Relaxed structures from a DFT study of the ligand transfer F* + BCl3 → Cl* + BFCl2, which hands Cl to a top Hf atom (originally bonded to 5 F and 3 O) on fluorinated monoclinic HfO2(-111), with 18.3 F per nm²

They can include metastable forms and reference structures, such as a clean host or a free molecule. Learned potentials proposed many of the starting structures, and made any amorphous part.

A slab (BCl3F48Hf36O48), relaxed in r2SCAN+rVV10 with the first 48 atoms held:
136
Lattice="11.8704 0 0 -4.9449 11.0328 0 0 0 27.5" pbc="T T F"
F 9.338 1.95 6.002
F 3.736 5.632 6
F -1.868 9.308 6
F 6.496 1.331 6.55
F 0.893 5.012 6.549
F 7.156 8.689 6.55
F 2.478 2.904 6.79
F 8.741 6.584 6.793
F 3.136 10.257 6.793
F -0.059 2.375 6.91
F 6.208 6.051 6.912
F 0.603 9.726 6.913
F 7.902 3.656 7.112
F 2.297 7.333 7.113
F -3.308 11.009 7.113
F 10.588 0.273 7.436
F 4.982 3.952 7.436
F -0.624 7.63 7.437
O 4.238 0.622 7.831
Hf 9.644 2.478 7.787
O -1.368 4.301 7.831
Hf 4.039 6.155 7.787
O 4.898 7.978 7.832
Hf -1.566 9.832 7.786
Hf 6.326 0.195 8.047
Hf 0.721 3.875 8.045
Hf 6.986 7.552 8.046
Hf 3.796 2.488 8.232
Hf -1.809 6.166 8.234
Hf 4.457 9.844 8.233
F 8.348 0.873 8.5
F 2.743 4.551 8.499
F -2.862 8.229 8.502
Hf 0.484 0.349 8.714
Hf 6.749 4.027 8.713
Hf 1.143 7.705 8.713
F 1.806 2.053 8.871
O 5.873 2.157 8.941
F 8.072 5.729 8.873
O 0.267 5.835 8.941
F 2.467 9.407 8.875
O 6.533 9.512 8.942
O -0.677 2.062 9.205
O 5.588 5.74 9.205
O -0.017 9.419 9.206
O 8.494 3.226 9.455
O 2.889 6.904 9.455
O -2.716 10.583 9.456
O 3.81 2.913 10.17
O -1.794 6.592 10.171
O 4.473 10.267 10.174
O 6.604 0.205 10.483
O 0.994 3.879 10.477
O 7.261 7.557 10.478
O 0.21 0.251 10.816
O 6.478 3.926 10.816
O 0.871 7.606 10.815
Hf 5.501 1.973 11.09
Hf -0.101 5.65 11.088
Hf 6.165 9.326 11.092
O 4.211 0.42 11.267
Hf -0.293 2.311 11.298
O -1.396 4.098 11.267
Hf 5.972 5.988 11.296
O 4.871 7.774 11.271
Hf 0.369 9.667 11.299
O 9.63 1.684 11.537
Hf 8.531 3.472 11.51
O 4.025 5.361 11.532
Hf 2.924 7.147 11.513
O -1.577 9.04 11.538
Hf -2.68 10.826 11.515
Hf 8.346 0.126 11.719
Hf 2.737 3.809 11.715
Hf -2.866 7.487 11.715
O 1.76 1.853 11.987
O 8.026 5.529 11.985
O 2.422 9.203 11.988
O 7.245 1.901 12.343
O 1.637 5.58 12.33
O -3.964 9.258 12.329
O 4.43 2.868 12.636
O -1.175 6.539 12.638
O 5.093 10.215 12.648
O -0.261 2.564 13.351
O 5.997 6.222 13.351
O 0.403 9.914 13.351
O 2.653 0.054 13.606
O 8.907 3.724 13.606
O 3.308 7.398 13.608
F 0.171 0.059 13.923
O 2.365 3.624 13.856
F 6.433 3.729 13.937
O -3.238 7.296 13.854
F 0.828 7.404 13.937
O 3.029 10.967 13.854
Hf 1.49 1.761 14.085
Hf 7.753 5.438 14.082
Hf 2.152 9.11 14.088
F 5.485 1.226 14.303
F -0.112 4.894 14.319
F 6.162 8.556 14.306
Hf 4.44 3.286 14.577
Hf -1.163 6.959 14.575
Hf 5.116 10.635 14.586
Hf 7.524 1.906 14.717
Hf 1.913 5.579 14.765
Hf -3.685 9.252 14.768
O 9.607 1.474 14.93
Hf -1.414 3.3 15.038
O 4 5.154 14.974
Hf 4.855 6.978 15.036
O -1.594 8.83 14.953
Hf -0.746 10.658 15.035
F 3.244 1.832 15.382
F -2.357 5.497 15.376
F 3.921 9.174 15.373
F 0.326 2.106 15.691
F 6.604 5.8 15.69
F 0.987 9.463 15.687
F 8.321 3.358 15.909
F 2.706 7.068 15.912
F -2.87 10.733 15.913
F 5.764 2.877 16.013
F 0.167 6.543 16.015
F 6.506 10.186 15.98
F 7.301 0.747 16.204
F 1.746 4.428 16.254
F 8.049 8.086 16.251
F 4.529 0.156 16.817
F -1.086 3.828 16.818
F 5.176 7.505 16.819
Cl 9.695 0.382 18.136
Cl 2.538 9.407 18.523
B 8.063 0.003 18.678
Cl 7.097 1.235 19.417

A slab (BCl3F48Hf36O48), relaxed in r2SCAN+rVV10 with the first 48 atoms held:
136
Lattice="11.8704 0 0 -4.9449 11.0328 0 0 0 27.5" pbc="T T F"
F 9.338 1.95 6.002
F 3.736 5.632 6
F -1.868 9.308 6
F 6.496 1.331 6.55
F 0.893 5.012 6.549
F 7.156 8.689 6.55
F 2.478 2.904 6.79
F 8.741 6.584 6.793
F 3.136 10.257 6.793
F -0.059 2.375 6.91
F 6.208 6.051 6.912
F 0.603 9.726 6.913
F 7.902 3.656 7.112
F 2.297 7.333 7.113
F -3.308 11.009 7.113
F 10.588 0.273 7.436
F 4.982 3.952 7.436
F -0.624 7.63 7.437
O 4.238 0.622 7.831
Hf 9.644 2.478 7.787
O -1.368 4.301 7.831
Hf 4.039 6.155 7.787
O 4.898 7.978 7.832
Hf -1.566 9.832 7.786
Hf 6.326 0.195 8.047
Hf 0.721 3.875 8.045
Hf 6.986 7.552 8.046
Hf 3.796 2.488 8.232
Hf -1.809 6.166 8.234
Hf 4.457 9.844 8.233
F 8.348 0.873 8.5
F 2.743 4.551 8.499
F -2.862 8.229 8.502
Hf 0.484 0.349 8.714
Hf 6.749 4.027 8.713
Hf 1.143 7.705 8.713
F 1.806 2.053 8.871
O 5.873 2.157 8.941
F 8.072 5.729 8.873
O 0.267 5.835 8.941
F 2.467 9.407 8.875
O 6.533 9.512 8.942
O -0.677 2.062 9.205
O 5.588 5.74 9.205
O -0.017 9.419 9.206
O 8.494 3.226 9.455
O 2.889 6.904 9.455
O -2.716 10.583 9.456
O 3.811 2.912 10.17
O -1.794 6.592 10.171
O 4.472 10.268 10.175
O 6.603 0.203 10.483
O 0.995 3.879 10.477
O 7.261 7.559 10.479
O 0.211 0.25 10.817
O 6.477 3.927 10.816
O 0.871 7.607 10.815
Hf 5.503 1.973 11.09
Hf -0.101 5.649 11.088
Hf 6.163 9.327 11.092
O 4.211 0.419 11.271
Hf -0.293 2.311 11.297
O -1.396 4.097 11.263
Hf 5.973 5.989 11.296
O 4.871 7.775 11.271
Hf 0.369 9.666 11.3
O 9.63 1.683 11.536
Hf 8.531 3.471 11.512
O 4.026 5.362 11.532
Hf 2.923 7.148 11.513
O -1.578 9.039 11.537
Hf -2.68 10.825 11.514
Hf 8.344 0.128 11.721
Hf 2.737 3.81 11.714
Hf -2.866 7.485 11.714
O 1.762 1.851 11.985
O 8.024 5.53 11.983
O 2.422 9.204 11.989
O 7.245 1.901 12.34
O 1.638 5.58 12.329
O -3.965 9.257 12.334
O 4.43 2.867 12.636
O -1.174 6.537 12.637
O 5.091 10.216 12.65
O -0.261 2.562 13.348
O 5.999 6.224 13.351
O 0.402 9.91 13.354
O 2.646 0.046 13.609
O 8.917 3.734 13.603
O 3.31 7.399 13.606
F 0.168 0.059 13.928
O 2.365 3.624 13.855
F 6.436 3.727 13.939
O -3.237 7.295 13.852
F 0.829 7.403 13.939
O 3.027 10.968 13.86
Hf 1.49 1.761 14.08
Hf 7.755 5.437 14.083
Hf 2.151 9.109 14.09
F 5.484 1.222 14.307
F -0.111 4.893 14.318
F 6.161 8.562 14.311
Hf 4.44 3.285 14.575
Hf -1.161 6.956 14.574
Hf 5.11 10.636 14.587
Hf 7.518 1.899 14.741
Hf 1.913 5.578 14.766
Hf -3.679 9.254 14.753
O 9.605 1.475 14.934
Hf -1.414 3.299 15.038
O 4.001 5.154 14.971
Hf 4.855 6.977 15.033
O -1.59 8.827 14.953
Hf -0.747 10.656 15.041
F 3.243 1.83 15.379
F -2.358 5.502 15.382
F 3.919 9.173 15.376
F 0.329 2.114 15.684
F 6.605 5.801 15.69
F 0.997 9.472 15.695
F 8.32 3.37 15.905
F 2.706 7.068 15.908
F -2.868 10.726 15.917
F 5.764 2.875 16.013
F 0.17 6.539 16.014
F 6.502 10.192 15.987
F 7.309 0.756 16.229
F 8.044 8.095 16.243
F 1.751 4.426 16.255
F 4.521 0.159 16.82
F -1.093 3.822 16.821
F 5.17 7.498 16.819
Cl 9.533 0.263 18.123
B 6.19 10.873 18.722
Cl 0.489 1.068 18.801
Cl 6.508 9.255 19.243

A slab (BCl3F48Hf36O48), relaxed in r2SCAN+rVV10 with the first 48 atoms held:
136
Lattice="11.8704 0 0 -4.9449 11.0328 0 0 0 27.5" pbc="T T F"
F 9.338 1.95 6.002
F 3.736 5.632 6
F -1.868 9.308 6
F 6.496 1.331 6.55
F 0.893 5.012 6.549
F 7.156 8.689 6.55
F 2.478 2.904 6.79
F 8.741 6.584 6.793
F 3.136 10.257 6.793
F -0.059 2.375 6.91
F 6.208 6.051 6.912
F 0.603 9.726 6.913
F 7.902 3.656 7.112
F 2.297 7.333 7.113
F -3.308 11.009 7.113
F 10.588 0.273 7.436
F 4.982 3.952 7.436
F -0.624 7.63 7.437
O 4.238 0.622 7.831
Hf 9.644 2.478 7.787
O -1.368 4.301 7.831
Hf 4.039 6.155 7.787
O 4.898 7.978 7.832
Hf -1.566 9.832 7.786
Hf 6.326 0.195 8.047
Hf 0.721 3.875 8.045
Hf 6.986 7.552 8.046
Hf 3.796 2.488 8.232
Hf -1.809 6.166 8.234
Hf 4.457 9.844 8.233
F 8.348 0.873 8.5
F 2.743 4.551 8.499
F -2.862 8.229 8.502
Hf 0.484 0.349 8.714
Hf 6.749 4.027 8.713
Hf 1.143 7.705 8.713
F 1.806 2.053 8.871
O 5.873 2.157 8.941
F 8.072 5.729 8.873
O 0.267 5.835 8.941
F 2.467 9.407 8.875
O 6.533 9.512 8.942
O -0.677 2.062 9.205
O 5.588 5.74 9.205
O -0.017 9.419 9.206
O 8.494 3.226 9.455
O 2.889 6.904 9.455
O -2.716 10.583 9.456
O 3.811 2.912 10.171
O -1.793 6.592 10.17
O 4.472 10.268 10.174
O 6.603 0.203 10.483
O 0.996 3.879 10.477
O 7.261 7.559 10.478
O 0.211 0.25 10.817
O 6.477 3.927 10.816
O 0.871 7.607 10.815
Hf 5.502 1.973 11.09
Hf -0.101 5.649 11.087
Hf 6.164 9.327 11.091
O 4.211 0.42 11.27
Hf -0.293 2.312 11.297
O -1.396 4.097 11.263
Hf 5.972 5.989 11.296
O 4.871 7.775 11.271
Hf 0.369 9.666 11.3
O 9.63 1.683 11.536
Hf 8.531 3.471 11.512
O 4.025 5.362 11.532
Hf 2.923 7.148 11.513
O -1.578 9.039 11.537
Hf -2.68 10.825 11.513
Hf 8.343 0.128 11.72
Hf 2.738 3.81 11.715
Hf -2.866 7.485 11.714
O 1.762 1.851 11.986
O 8.024 5.53 11.983
O 2.421 9.204 11.989
O 7.244 1.901 12.34
O 1.638 5.581 12.33
O -3.965 9.258 12.334
O 4.431 2.866 12.638
O -1.174 6.538 12.636
O 5.091 10.216 12.648
O -0.26 2.565 13.347
O 5.998 6.223 13.351
O 0.402 9.911 13.353
O 2.646 0.046 13.609
O 8.915 3.733 13.604
O 3.31 7.4 13.607
O -3.237 7.295 13.85
F 0.168 0.06 13.926
O 2.366 3.624 13.856
F 6.436 3.726 13.942
F 0.829 7.403 13.938
O 3.026 10.968 13.86
Hf 1.489 1.762 14.08
Hf 7.754 5.437 14.083
Hf 2.149 9.109 14.09
F 5.488 1.221 14.313
F -0.111 4.894 14.317
F 6.159 8.562 14.309
Hf 4.442 3.285 14.577
Hf -1.162 6.957 14.573
Hf 5.11 10.637 14.583
Hf 7.521 1.899 14.744
Hf 1.913 5.577 14.767
Hf -3.681 9.254 14.751
O 9.608 1.476 14.93
Hf -1.413 3.302 15.037
O 4.001 5.154 14.974
Hf 4.855 6.978 15.034
O -1.592 8.828 14.952
Hf -0.749 10.656 15.041
F 3.243 1.83 15.379
F -2.359 5.503 15.38
F 3.918 9.177 15.378
F 0.326 2.115 15.681
F 6.605 5.805 15.692
F 0.991 9.468 15.693
F 8.326 3.368 15.909
F 2.704 7.069 15.908
F -2.872 10.726 15.915
F 5.766 2.874 16.017
F 0.169 6.539 16.014
F 6.501 10.193 15.983
F 7.327 0.757 16.236
F 8.046 8.093 16.24
F 1.75 4.425 16.257
F 4.519 0.156 16.821
F -1.084 3.836 16.815
F 5.168 7.505 16.82
Cl 9.673 0.418 18.144
B 11.303 0.021 18.679
Cl 0.629 1.275 18.75
Cl 6.735 9.431 19.14

A slab (ClF47Hf36O48), relaxed in r2SCAN+rVV10 with the first 48 atoms held:
132
Lattice="11.8704 0 0 -4.9449 11.0328 0 0 0 27.5" pbc="T T F"
F 9.338 1.95 6.002
F 3.736 5.632 6
F -1.868 9.308 6
F 6.496 1.331 6.55
F 0.893 5.012 6.549
F 7.156 8.689 6.55
F 2.478 2.904 6.79
F 8.741 6.584 6.793
F 3.136 10.257 6.793
F -0.059 2.375 6.91
F 6.208 6.051 6.912
F 0.603 9.726 6.913
F 7.902 3.656 7.112
F 2.297 7.333 7.113
F -3.308 11.009 7.113
F 10.588 0.273 7.436
F 4.982 3.952 7.436
F -0.624 7.63 7.437
O 4.238 0.622 7.831
Hf 9.644 2.478 7.787
O -1.368 4.301 7.831
Hf 4.039 6.155 7.787
O 4.898 7.978 7.832
Hf -1.566 9.832 7.786
Hf 6.326 0.195 8.047
Hf 0.721 3.875 8.045
Hf 6.986 7.552 8.046
Hf 3.796 2.488 8.232
Hf -1.809 6.166 8.234
Hf 4.457 9.844 8.233
F 8.348 0.873 8.5
F 2.743 4.551 8.499
F -2.862 8.229 8.502
Hf 0.484 0.349 8.714
Hf 6.749 4.027 8.713
Hf 1.143 7.705 8.713
F 1.806 2.053 8.871
O 5.873 2.157 8.941
F 8.072 5.729 8.873
O 0.267 5.835 8.941
F 2.467 9.407 8.875
O 6.533 9.512 8.942
O -0.677 2.062 9.205
O 5.588 5.74 9.205
O -0.017 9.419 9.206
O 8.494 3.226 9.455
O 2.889 6.904 9.455
O -2.716 10.583 9.456
O 4.48 10.29 10.136
O 3.781 2.923 10.186
O -1.795 6.532 10.182
O 6.533 0.215 10.451
O 0.977 3.849 10.505
O 7.297 7.554 10.463
O 0.229 0.237 10.777
O 6.471 3.946 10.82
O 0.865 7.608 10.821
Hf 6.179 9.3 11.042
Hf 5.435 2.012 11.129
Hf -0.07 5.622 11.099
O 4.883 7.771 11.152
O 4.168 0.434 11.348
Hf -0.338 2.232 11.289
Hf 5.974 5.994 11.285
Hf 0.355 9.676 11.336
O 9.562 1.685 11.482
Hf 8.506 3.488 11.543
O -1.349 4.035 11.49
O 4.041 5.384 11.542
Hf 2.934 7.171 11.511
Hf -2.703 10.832 11.525
Hf 8.282 0.125 11.612
O -1.594 9.056 11.572
Hf -2.853 7.464 11.71
Hf 2.752 3.822 11.782
O 8.047 5.544 11.992
O 2.401 9.249 11.954
O 1.732 1.896 12.069
O 7.17 1.921 12.313
O 1.679 5.596 12.331
O -3.997 9.275 12.35
O 5.067 10.174 12.517
O -1.137 6.543 12.602
O 4.418 2.92 12.705
O -0.395 1.327 13.273
O 6.045 6.324 13.334
O 0.505 10.058 13.387
O 3.492 7.628 13.494
O 8.592 3.651 13.639
O -2.499 10.992 13.709
O 8.088 0.069 13.751
O -3.18 7.28 13.838
O 2.23 3.573 13.946
F 0.916 7.462 13.917
Hf 1.367 1.681 14.124
Hf 7.73 5.435 14.115
Hf 2.268 9.183 14.105
F -0.043 4.914 14.28
Hf 5.306 10.903 14.283
F 6.306 3.735 14.421
F 5.429 1.39 14.506
Hf 7.645 1.973 14.55
Hf -1.107 6.812 14.548
F 6.26 8.816 14.459
Hf -3.424 9.193 14.69
Hf 4.259 3.314 14.765
O 3.933 5.284 14.799
O -1.384 8.744 14.832
Hf 1.855 5.574 14.854
Hf 4.873 7.089 14.969
O 9.611 1.562 15.116
Hf -0.623 10.658 15.173
F -4.687 10.932 15.233
F 4.068 9.459 15.29
F 3.103 1.69 15.415
F -2.444 5.544 15.411
F 0.191 2.456 15.725
F 6.599 5.958 15.7
F 2.705 7.282 15.727
F 1.114 9.528 15.729
F 0.274 6.532 16.021
F -2.482 10.418 16.123
F 7.235 1.06 16.178
F 8.329 3.378 16.248
F 8.03 8.238 16.273
F 1.945 4.48 16.398
F 4.95 3.238 16.53
Hf 10.224 2.799 16.642
F 5.07 7.603 16.782
F 4.734 0.209 16.908
F -1.005 4.451 17.285
Cl 10.239 1.329 18.395
